Relaxed structures: Fm-3m TiC(100) on Pnma Sb2S3(100)

13 cells of TiC(100) on 3 of Sb2S3(100), with [05-1] along [001]; the film is strained by +4.4% and +1.7% in the plane and −1.2% along its normal. The learned potential PET-MAD placed the film on the substrate, for up to three pairs of terminations. DFT then relaxed up to 6 Å on each side of the interface, with the rest of the substrate held and the rest of the film rigid, and the same atoms of each slab alone.

The interface (78 C, 72 S, 48 Sb and 78 Ti atoms), relaxed in r2SCAN+rVV10:
276
Lattice="0 11.2201 0 -11.5166 0 0 0 0 48" pbc="T T F"
S -10.566 2.081 6.675
S -6.727 2.081 6.675
S -2.888 2.081 6.675
Sb -8.645 0.428 7.364
Sb -4.806 0.428 7.364
Sb -0.967 0.428 7.364
S -8.645 4.945 7.416
S -4.807 4.945 7.416
S -0.968 4.945 7.416
S -10.561 9.772 8.492
S -6.722 9.772 8.492
S -2.883 9.772 8.492
Sb -10.565 3.829 8.603
Sb -6.726 3.829 8.603
Sb -2.887 3.829 8.603
Sb -8.642 7.598 9.352
Sb -4.803 7.598 9.352
Sb -0.964 7.598 9.352
S -8.642 1.307 9.635
S -4.803 1.307 9.635
S -0.964 1.307 9.635
S -10.562 6.249 10.387
S -6.724 6.249 10.387
S -2.885 6.249 10.387
Sb -10.568 10.801 10.728
Sb -6.729 10.801 10.728
Sb -2.89 10.801 10.728
S -8.643 9.023 11.403
S -4.805 9.023 11.403
S -0.966 9.023 11.403
S -10.557 3.47 12.405
S -6.718 3.47 12.405
S -2.879 3.47 12.405
Sb -8.637 5.224 13.058
Sb -4.799 5.224 13.058
Sb -0.96 5.224 13.058
S -8.637 0.681 13.329
S -4.799 0.681 13.329
S -0.96 0.681 13.329
S -10.557 6.979 14.178
S -6.718 6.979 14.178
S -2.879 6.979 14.178
Sb -10.557 1.948 14.423
Sb -6.718 1.948 14.423
Sb -2.879 1.948 14.423
Sb -8.637 9.272 15.079
Sb -4.799 9.272 15.079
Sb -0.96 9.272 15.079
S -8.637 4.241 15.323
S -4.799 4.241 15.323
S -0.96 4.241 15.323
S -10.557 10.539 16.172
S -6.718 10.539 16.172
S -2.879 10.539 16.172
Sb -10.557 5.997 16.444
Sb -6.718 5.997 16.444
Sb -2.879 5.997 16.444
S -8.637 7.751 17.096
S -4.799 7.751 17.096
S -0.96 7.751 17.096
S -10.557 2.14 18.127
S -6.718 2.14 18.127
S -2.879 2.14 18.127
Sb -8.637 0.387 18.779
Sb -4.799 0.387 18.779
Sb -0.96 0.387 18.779
S -8.637 4.929 19.051
S -4.799 4.929 19.051
S -0.96 4.929 19.051
S -10.557 9.851 19.9
S -6.718 9.851 19.9
S -2.879 9.851 19.9
Sb -10.557 3.662 20.145
Sb -6.718 3.662 20.145
Sb -2.879 3.662 20.145
Sb -8.637 7.558 20.8
Sb -4.799 7.558 20.8
Sb -0.96 7.558 20.8
S -8.637 1.369 21.045
S -4.799 1.369 21.045
S -0.96 1.369 21.045
S -10.557 6.291 21.894
S -6.718 6.291 21.894
S -2.879 6.291 21.894
Sb -10.557 10.834 22.165
Sb -6.718 10.834 22.165
Sb -2.879 10.834 22.165
S -8.637 9.08 22.818
S -4.799 9.08 22.818
S -0.96 9.08 22.818
S -10.546 3.305 23.724
S -6.555 3.373 23.831
S -2.786 3.361 23.85
Sb -0.892 5.062 24.335
Sb -8.467 5.386 24.487
Sb -4.833 5.408 24.549
S -8.521 0.622 24.911
S -4.656 0.601 24.883
S -0.935 0.585 24.914
S -10.373 6.883 25.506
S -6.705 6.898 25.471
S -2.773 6.851 25.535
Sb -2.806 1.989 25.898
Sb -10.519 2.134 25.861
Sb -6.7 2.255 25.967
Sb -4.679 9.646 26.311
Sb -0.767 9.526 26.505
Sb -8.525 9.839 26.491
S -8.557 4.013 26.611
S -0.842 4.128 26.683
S -4.739 4.197 26.757
Sb -10.634 5.866 27.753
Sb -2.984 5.856 27.797
S -2.772 10.381 27.823
S -6.515 10.519 27.826
S -10.451 10.749 27.869
S -4.738 7.537 28.281
S -0.836 7.609 28.262
Sb -6.872 6.231 28.537
S -9.102 7.993 28.972
C -9.654 8.366 30.59
C -3.445 0.624 30.7
C -10.537 1.472 30.682
C -6.099 2.327 30.693
C -1.677 3.174 30.69
C -8.765 4.041 30.681
C -4.294 4.889 30.688
C -11.422 5.734 30.676
C -6.924 6.625 30.697
C -2.563 7.497 30.749
Ti -0.464 7.928 30.745
C -5.211 9.296 30.745
C -0.827 10.114 30.694
Ti -10.115 10.615 30.708
C -7.879 10.987 30.693
Ti -5.651 0.181 30.777
Ti -1.241 1.046 30.791
Ti -8.299 1.896 30.785
Ti -3.872 2.746 30.794
Ti -10.975 3.601 30.793
Ti -6.5 4.423 30.809
Ti -2.117 5.3 30.807
Ti -9.232 6.121 30.806
Ti -4.687 7.086 30.776
Ti -7.336 8.851 30.76
Ti -3 9.714 30.751
C -5.652 0.178 32.828
C -1.221 1.032 32.824
C -8.309 1.893 32.819
C -3.877 2.751 32.832
C -10.964 3.607 32.825
C -6.524 4.478 32.825
C -2.103 5.334 32.834
C -9.199 6.203 32.805
Ti -6.949 6.637 32.828
C -4.754 7.073 32.842
C -0.335 7.934 32.813
Ti -9.641 8.366 32.805
C -7.425 8.797 32.791
C -2.998 9.671 32.823
Ti -0.779 10.092 32.832
C -10.086 10.516 32.783
Ti -7.876 10.958 32.838
Ti -3.435 0.6 32.862
Ti -10.528 1.46 32.855
Ti -6.082 2.307 32.865
Ti -1.662 3.178 32.866
Ti -8.75 4.029 32.866
Ti -4.309 4.909 32.867
Ti -11.422 5.778 32.855
Ti -2.558 7.508 32.864
Ti -5.187 9.239 32.851
C -9.63 8.36 34.933
C -7.869 10.951 34.95
Ti -5.651 0.157 34.967
C -3.432 0.597 34.961
Ti -1.214 1.024 34.97
C -10.523 1.453 34.954
Ti -8.305 1.883 34.971
C -6.097 2.323 34.962
Ti -3.873 2.752 34.972
C -1.661 3.182 34.962
Ti -10.964 3.619 34.969
C -8.748 4.049 34.953
Ti -6.535 4.481 34.971
C -4.318 4.91 34.96
Ti -2.104 5.344 34.976
C -11.404 5.775 34.952
Ti -9.189 6.214 34.963
C -6.978 6.643 34.95
Ti -4.768 7.073 34.971
C -2.542 7.503 34.966
Ti -0.332 7.935 34.962
Ti -7.427 8.791 34.954
C -5.209 9.232 34.964
Ti -2.985 9.662 34.966
C -0.773 10.087 34.955
Ti -10.08 10.517 34.956
C -5.646 0.163 37.102
Ti -3.434 0.596 37.096
C -1.217 1.026 37.102
Ti -10.521 1.459 37.096
C -8.304 1.889 37.102
Ti -6.092 2.322 37.096
C -3.875 2.752 37.102
Ti -1.662 3.186 37.096
C -10.962 3.615 37.102
Ti -8.75 4.049 37.096
C -6.532 4.479 37.102
Ti -4.32 4.912 37.096
C -2.103 5.342 37.102
Ti -11.407 5.775 37.096
C -9.19 6.205 37.102
Ti -6.978 6.638 37.096
C -4.761 7.068 37.102
Ti -2.548 7.501 37.096
C -0.331 7.931 37.102
Ti -9.635 8.364 37.096
C -7.418 8.794 37.102
Ti -5.206 9.227 37.096
C -2.989 9.657 37.102
Ti -0.776 10.09 37.096
C -10.076 10.52 37.102
Ti -7.864 10.953 37.096
Ti -5.647 0.165 39.219
C -3.435 0.595 39.23
Ti -1.217 1.028 39.219
C -10.522 1.458 39.23
Ti -8.304 1.891 39.219
C -6.093 2.321 39.23
Ti -3.875 2.754 39.219
C -1.663 3.184 39.23
Ti -10.962 3.618 39.219
C -8.751 4.047 39.23
Ti -6.532 4.481 39.219
C -4.321 4.91 39.23
Ti -2.103 5.344 39.219
C -11.408 5.774 39.23
Ti -9.19 6.207 39.219
C -6.979 6.637 39.23
Ti -4.761 7.07 39.219
C -2.549 7.5 39.23
Ti -0.331 7.933 39.219
C -9.636 8.363 39.23
Ti -7.418 8.796 39.219
C -5.207 9.226 39.23
Ti -2.989 9.659 39.219
C -0.777 10.089 39.23
Ti -10.076 10.522 39.219
C -7.865 10.952 39.23
Ti -3.433 0.596 41.277
Ti -10.52 1.459 41.277
Ti -6.09 2.322 41.277
Ti -1.661 3.185 41.277
Ti -8.748 4.048 41.277
Ti -4.319 4.911 41.277
Ti -11.406 5.774 41.277
Ti -6.976 6.637 41.277
Ti -2.547 7.5 41.277
Ti -9.634 8.364 41.277
Ti -5.204 9.227 41.277
Ti -0.775 10.09 41.277
Ti -7.862 10.953 41.277
C -5.647 0.165 41.367
C -1.218 1.028 41.367
C -8.305 1.891 41.367
C -3.875 2.754 41.367
C -10.962 3.617 41.367
C -6.533 4.48 41.367
C -2.104 5.343 41.367
C -9.191 6.206 41.367
C -4.761 7.07 41.367
C -0.332 7.933 41.367
C -7.419 8.796 41.367
C -2.989 9.659 41.367
C -10.076 10.522 41.367

The strained slab of Fm-3m TiC(100) alone (78 C and 78 Ti atoms), relaxed in r2SCAN+rVV10:
156
Lattice="0 11.2201 0 -11.5166 0 0 0 0 24" pbc="T T F"
C -3.407 0.585 6.66
C -10.494 1.448 6.66
C -6.064 2.311 6.66
C -1.635 3.174 6.66
C -8.722 4.037 6.66
C -4.293 4.9 6.66
C -11.38 5.763 6.66
C -6.95 6.626 6.66
C -2.521 7.489 6.66
C -9.608 8.352 6.66
C -5.178 9.215 6.66
C -0.749 10.079 6.66
C -7.836 10.942 6.66
Ti -5.62 0.153 6.756
Ti -1.191 1.016 6.756
Ti -8.278 1.879 6.756
Ti -3.849 2.742 6.756
Ti -10.936 3.605 6.756
Ti -6.506 4.468 6.756
Ti -2.077 5.332 6.756
Ti -9.164 6.195 6.756
Ti -4.734 7.058 6.756
Ti -0.305 7.921 6.756
Ti -7.392 8.784 6.756
Ti -2.963 9.647 6.756
Ti -10.05 10.51 6.756
C -5.621 0.153 8.791
Ti -3.406 0.585 8.819
C -1.191 1.016 8.791
Ti -10.493 1.448 8.819
C -8.278 1.879 8.791
Ti -6.064 2.311 8.819
C -3.849 2.742 8.791
Ti -1.634 3.174 8.819
C -10.936 3.605 8.791
Ti -8.721 4.037 8.819
C -6.506 4.468 8.791
Ti -4.292 4.9 8.819
C -2.077 5.331 8.791
Ti -11.379 5.763 8.819
C -9.164 6.194 8.791
Ti -6.949 6.626 8.819
C -4.735 7.057 8.791
Ti -2.52 7.489 8.819
C -0.305 7.921 8.791
Ti -9.607 8.352 8.819
C -7.392 8.784 8.791
Ti -5.178 9.216 8.819
C -2.963 9.647 8.791
Ti -0.748 10.079 8.819
C -10.05 10.51 8.791
Ti -7.835 10.942 8.819
Ti -5.62 0.153 10.936
C -3.406 0.584 10.922
Ti -1.191 1.016 10.936
C -10.493 1.447 10.922
Ti -8.278 1.879 10.936
C -6.064 2.31 10.922
Ti -3.849 2.742 10.936
C -1.635 3.173 10.922
Ti -10.936 3.605 10.936
C -8.722 4.036 10.922
Ti -6.506 4.468 10.936
C -4.292 4.899 10.922
Ti -2.077 5.331 10.936
C -11.379 5.762 10.922
Ti -9.164 6.194 10.936
C -6.95 6.625 10.922
Ti -4.734 7.057 10.936
C -2.52 7.489 10.922
Ti -0.305 7.92 10.936
C -9.607 8.352 10.922
Ti -7.392 8.784 10.936
C -5.178 9.215 10.922
Ti -2.963 9.647 10.936
C -0.749 10.078 10.922
Ti -10.05 10.51 10.936
C -7.836 10.941 10.922
C -5.619 0.152 13.073
Ti -3.407 0.585 13.066
C -1.19 1.015 13.073
Ti -10.494 1.448 13.066
C -8.277 1.878 13.073
Ti -6.064 2.311 13.066
C -3.847 2.741 13.073
Ti -1.635 3.174 13.066
C -10.934 3.604 13.073
Ti -8.722 4.037 13.066
C -6.505 4.467 13.073
Ti -4.293 4.9 13.066
C -2.075 5.33 13.073
Ti -11.38 5.763 13.066
C -9.162 6.193 13.073
Ti -6.95 6.626 13.066
C -4.733 7.056 13.073
Ti -2.521 7.489 13.066
C -0.304 7.919 13.073
Ti -9.608 8.352 13.066
C -7.391 8.782 13.073
Ti -5.178 9.216 13.066
C -2.961 9.646 13.073
Ti -0.749 10.079 13.066
C -10.048 10.509 13.073
Ti -7.836 10.942 13.066
Ti -5.619 0.154 15.189
C -3.408 0.584 15.2
Ti -1.19 1.017 15.189
C -10.495 1.447 15.2
Ti -8.277 1.88 15.189
C -6.065 2.31 15.2
Ti -3.847 2.743 15.189
C -1.636 3.173 15.2
Ti -10.934 3.606 15.189
C -8.723 4.036 15.2
Ti -6.505 4.469 15.189
C -4.294 4.899 15.2
Ti -2.075 5.332 15.189
C -11.381 5.762 15.2
Ti -9.163 6.195 15.189
C -6.951 6.625 15.2
Ti -4.733 7.058 15.189
C -2.522 7.488 15.2
Ti -0.304 7.921 15.189
C -9.609 8.351 15.2
Ti -7.391 8.784 15.189
C -5.179 9.214 15.2
Ti -2.961 9.648 15.189
C -0.75 10.077 15.2
Ti -10.049 10.511 15.189
C -7.837 10.941 15.2
Ti -3.405 0.584 17.247
Ti -10.492 1.447 17.247
Ti -6.063 2.31 17.247
Ti -1.633 3.174 17.247
Ti -8.72 4.037 17.247
Ti -4.291 4.9 17.247
Ti -11.378 5.763 17.247
Ti -6.949 6.626 17.247
Ti -2.519 7.489 17.247
Ti -9.606 8.352 17.247
Ti -5.177 9.215 17.247
Ti -0.747 10.078 17.247
Ti -7.835 10.941 17.247
C -5.62 0.153 17.338
C -1.19 1.016 17.338
C -8.277 1.88 17.338
C -3.848 2.743 17.338
C -10.935 3.606 17.338
C -6.506 4.469 17.338
C -2.076 5.332 17.338
C -9.163 6.195 17.338
C -4.734 7.058 17.338
C -0.304 7.921 17.338
C -7.391 8.784 17.338
C -2.962 9.647 17.338
C -10.049 10.51 17.338
